Relaxed structures: In0.25Ga0.75As0.6875Sb0.3125/Al0.625Ga0.375As0.25Sb0.75 on InP(001)

Each layer is strained to the substrate's lattice, and an alloy is one quasirandom cell.

A superlattice of the two layers (Al17As25Ga26In5Sb23), relaxed in r2SCAN:
96
Lattice="8.3226 0 0 0 8.3226 0 0 0 36.2034" pbc="T T T"
Ga 8.255 4.159 0.667
Ga 4.244 4.158 0.783
In 8.299 8.321 0.759
Ga 4.18 8.32 0.89
Sb 2.072 4.154 2.223
As 6.26 4.16 2.209
As 2.151 0.003 2.27
As 6.167 8.317 2.328
Ga 2.106 1.986 3.712
Ga 6.212 2.091 3.672
Ga 6.217 6.224 3.68
Ga 2.097 6.333 3.689
As 0.002 2.04 4.997
As 0.017 6.27 5.007
As 4.151 2.06 5.139
As 4.13 6.251 5.114
In 0.128 4.146 6.535
Ga 4.072 4.167 6.486
In 0.018 0.002 6.638
Ga 4.15 8.302 6.577
Sb 6.139 4.223 8.046
As 6.123 8.26 8.041
As 2.209 0.014 8.146
As 2.231 4.132 8.121
Ga 2.154 6.221 9.496
Ga 6.177 6.349 9.54
Ga 2.242 2.087 9.6
In 6.104 1.978 9.653
Sb 8.321 6.205 11.019
Sb 0.1 2.127 11.126
Sb 4.163 6.273 11.191
As 4.077 2.04 11.289
Ga 4.235 4.086 12.667
Ga 8.215 4.189 12.7
Ga 4.114 0.062 12.787
In 0.04 8.297 12.835
As 6.132 0.016 14.233
As 6.213 4.147 14.182
Sb 2.08 4.175 14.168
As 2.188 0.004 14.328
Ga 6.217 2.07 15.629
Ga 6.193 6.256 15.605
Ga 2.094 2.04 15.698
Ga 2.126 6.297 15.705
As 8.309 2.057 17.015
As 8.307 6.271 16.985
As 4.164 2.074 17.093
As 4.175 6.256 17.108
Ga 8.304 4.171 18.335
Al 4.173 4.161 18.44
Al 0.058 8.317 18.418
Al 4.083 0.007 18.509
As 2.028 8.321 19.934
Sb 6.275 0 19.994
Sb 2.025 4.167 19.955
Sb 6.29 4.166 20.019
Al 1.967 1.978 21.447
Al 1.97 6.348 21.458
Al 6.37 2.059 21.607
Al 6.366 6.267 21.615
As 0.056 2.044 23.029
Sb 4.123 2.045 23.003
As 0.055 6.28 23.037
Sb 4.123 6.28 23.019
Ga 0.038 4.156 24.399
Ga 0.074 0.006 24.5
Ga 4.147 4.155 24.535
Al 4.042 0.01 24.662
As 2.026 0.011 26.063
Sb 6.269 0.003 26.073
Sb 2.056 4.163 26.066
Sb 6.28 4.158 26.06
Al 2.053 6.357 27.547
Ga 2.05 1.994 27.552
Ga 6.26 2.066 27.671
Al 6.259 6.257 27.683
Sb 0.039 2.041 29.224
Sb 4.111 2.032 29.196
Sb 0.046 6.282 29.24
Sb 4.107 6.298 29.216
Ga 0.036 4.156 30.75
Al 4.126 4.159 30.752
Al 0.113 0.002 30.897
Al 4.03 0.007 30.925
Sb 6.256 4.159 32.317
As 2.041 0.002 32.449
Sb 6.259 0.003 32.372
Sb 2.067 4.157 32.389
Al 1.984 2.005 33.934
Al 1.984 6.314 33.929
Al 6.342 2.089 33.956
Al 6.339 6.233 33.954
As 8.317 2.142 35.402
As 8.317 6.176 35.399
Sb 4.171 2.045 35.462
Sb 4.168 6.272 35.461
